Relaxed point defects in CdMg3Se4 (I-42m)

Each is one defect in a periodic cell, named by the atoms that it adds and removes. Nearby atoms may have rearranged, and its site needn't be the most stable one. Unless it was free, the lattice is the bulk crystal's, which may come from another functional.

Li in place of one Mg atom (Cd6LiMg17Se24, charge +1), loosely relaxed in r2SCAN+rVV10:
48
Lattice="2.9849 -8.9548 -5.9669 2.9849 8.9548 -5.9669 8.9548 -2.9849 5.9669" pbc="T T T"
Mg 5.818 -2.836 -9.034
Se 6.861 -0.826 -7.718
Se 5.132 0.893 -7.708
Se 4.497 -4.437 -7.577
Mg 6.041 -5.864 -6.143
Cd 2.973 -3.021 -5.906
Cd 8.966 2.965 -5.893
Cd 9.302 -3.263 -5.537
Li 5.952 0.014 -5.472
Se 4.587 -7.32 -4.677
Se 13.304 -4.552 -4.679
Se 7.388 -4.532 -4.4
Se 4.469 -1.536 -4.379
Se 10.599 -1.429 -4.293
Se 7.498 1.482 -4.333
Se 4.546 4.639 -4.316
Mg 5.926 -8.775 -3.107
Mg 3.143 -5.998 -3.087
Mg 12.035 -3.15 -2.999
Mg 3.009 -0.062 -2.959
Mg 5.978 2.953 -2.984
Mg 8.94 -6.021 -2.949
Mg 5.901 -3.001 -2.92
Mg 8.897 -0.056 -2.92
Se 10.383 -10.375 -1.555
Se 4.464 1.511 -1.56
Se 10.454 1.466 -1.555
Se 7.443 4.515 -1.572
Se 7.466 -7.524 -1.503
Se 4.419 -4.505 -1.467
Se 10.425 -4.474 -1.529
Se 7.456 -1.572 -1.472
Se 1.515 -1.546 -1.519
Mg 8.868 2.917 -0.166
Mg 8.954 -8.961 -0.008
Mg 2.982 -2.971 -0.023
Mg 8.961 -3.015 -0.019
Cd 5.919 -0.021 0.04
Cd 11.666 0.341 0.421
Se 7.486 1.543 1.489
Se 10.406 -7.582 1.571
Se 7.53 -4.433 1.554
Se 10.401 -1.575 1.562
Se 4.36 -1.52 1.574
Mg 5.984 -2.946 2.948
Mg 8.99 -5.979 2.974
Mg 8.924 0.016 2.975
Cd 8.951 -2.948 5.9

Li in place of one Mg atom (Cd16LiMg47Se64, charge -1), relaxed in r2SCAN+rVV10:
128
Lattice="11.9398 0 -11.9337 0 -11.9398 11.9337 0 -11.9398 -11.9337" pbc="T T T"
Mg 8.98 -11.913 -20.856
Mg 11.916 -8.981 -20.855
Se 10.513 -10.513 -19.425
Mg 5.992 -11.938 -17.904
Li 11.936 -11.94 -17.914
Cd 9.005 -9 -17.938
Cd 9.003 -14.874 -17.849
Se 10.522 -13.358 -16.378
Se 7.43 -10.484 -16.374
Se 10.488 -7.426 -16.373
Mg 11.938 -20.891 -14.916
Mg 8.951 -17.899 -14.92
Mg 5.979 -14.929 -14.919
Mg 11.917 -14.897 -14.947
Mg 8.984 -11.964 -14.946
Mg 2.988 -11.941 -14.915
Mg 5.981 -8.961 -14.927
Mg 8.963 -5.978 -14.927
Se 10.412 -16.378 -13.464
Se 7.502 -13.468 -13.463
Se 4.441 -10.404 -13.464
Se 10.405 -10.403 -13.466
Se 7.503 -7.501 -13.464
Se 10.406 -4.438 -13.464
Mg 8.955 -20.893 -11.932
Cd 5.971 -17.908 -11.929
Cd 11.936 -17.909 -11.929
Mg 2.986 -14.924 -11.932
Mg 8.956 -14.925 -11.946
Cd 0 -11.938 -11.904
Cd 5.971 -11.944 -11.929
Mg 2.981 -8.958 -11.935
Mg 8.961 -8.958 -11.943
Cd 5.971 -5.969 -11.929
Se 10.408 -19.443 -10.406
Se 7.507 -16.373 -10.406
Se 4.437 -13.472 -10.407
Se 10.408 -13.473 -10.41
Se 1.541 -10.398 -10.403
Se 7.505 -10.401 -10.405
Se 4.435 -7.505 -10.406
Se 10.403 -7.503 -10.405
Se 7.506 -4.433 -10.405
Se 10.399 -1.538 -10.403
Mg 2.99 -17.9 -8.95
Mg 5.961 -14.929 -8.95
Mg 8.954 -11.942 -8.954
Mg 5.979 -20.888 -8.949
Mg 8.951 -17.918 -8.949
Mg 0.024 -14.897 -8.923
Mg 2.958 -11.964 -8.923
Mg 5.961 -8.962 -8.942
Mg 2.979 -5.979 -8.941
Mg 8.962 -5.96 -8.942
Mg 5.979 -2.977 -8.941
Se 7.427 -19.365 -7.486
Se 4.515 -16.454 -7.488
Se 10.489 -16.459 -7.495
Se 1.426 -13.365 -7.492
Se 7.421 -13.392 -7.496
Se 4.508 -10.481 -7.495
Se 10.486 -10.485 -7.496
Se 1.459 -7.432 -7.494
Se 7.423 -7.422 -7.499
Se 4.518 -4.517 -7.498
Se 10.481 -4.506 -7.494
Se 7.432 -1.457 -7.494
Cd 2.989 -20.889 -5.966
Mg -0.001 -17.887 -5.972
Mg 5.971 -17.909 -5.977
Cd 2.937 -14.876 -6.008
Cd 8.953 -14.927 -5.966
Mg 5.95 -11.939 -5.973
Cd 8.952 -8.95 -5.959
Mg 0.003 -5.989 -5.972
Mg 5.97 -5.97 -5.967
Cd 2.991 -2.987 -5.957
Cd 2.937 -9.004 -5.916
Se 4.522 -19.358 -4.437
Se 1.455 -16.451 -4.442
Se 7.421 -16.46 -4.438
Se 4.513 -13.394 -4.443
Se 10.49 -13.389 -4.439
Se 1.418 -10.523 -4.448
Se 7.416 -10.49 -4.441
Se 4.518 -7.422 -4.449
Se 10.491 -7.415 -4.44
Se 1.451 -4.522 -4.439
Se 7.422 -4.516 -4.449
Se 4.525 -1.447 -4.439
Mg 2.978 -17.9 -2.994
Mg 5.961 -14.918 -2.995
Mg 2.958 -11.915 -3.016
Mg 8.952 -11.937 -2.982
Mg 0.027 -8.983 -3.014
Mg 5.962 -8.95 -2.986
Mg 2.991 -5.979 -2.986
Mg 0.003 -2.987 -2.981
Se 1.535 -19.439 -1.531
Se 4.439 -16.377 -1.531
Se 1.538 -13.476 -1.533
Se 7.5 -13.474 -1.532
Se 4.439 -10.411 -1.532
Se 10.41 -10.409 -1.526
Se 1.53 -7.5 -1.53
Se 7.502 -7.501 -1.529
Se 4.438 -4.437 -1.529
Se 1.53 -1.528 -1.525
Mg 2.982 -14.92 -0.009
Mg 8.959 -14.919 -0.001
Cd 0.003 -11.939 -0.02
Cd 5.97 -11.933 0.003
Mg 2.987 -8.954 -0.013
Cd 0.007 -5.97 0.003
Se 1.54 -16.375 1.529
Se 4.437 -13.477 1.529
Se 1.536 -10.405 1.525
Se 7.503 -10.406 1.527
Se 4.435 -7.505 1.527
Se 1.533 -4.435 1.527
Mg -0.001 -14.927 2.98
Mg 2.989 -11.937 2.981
Mg 0.003 -8.951 2.98
Se 1.456 -13.393 4.438
Se 4.521 -10.486 4.439
Se 1.453 -7.418 4.439
Mg 0.001 -11.939 5.962
Se 1.451 -10.488 7.495
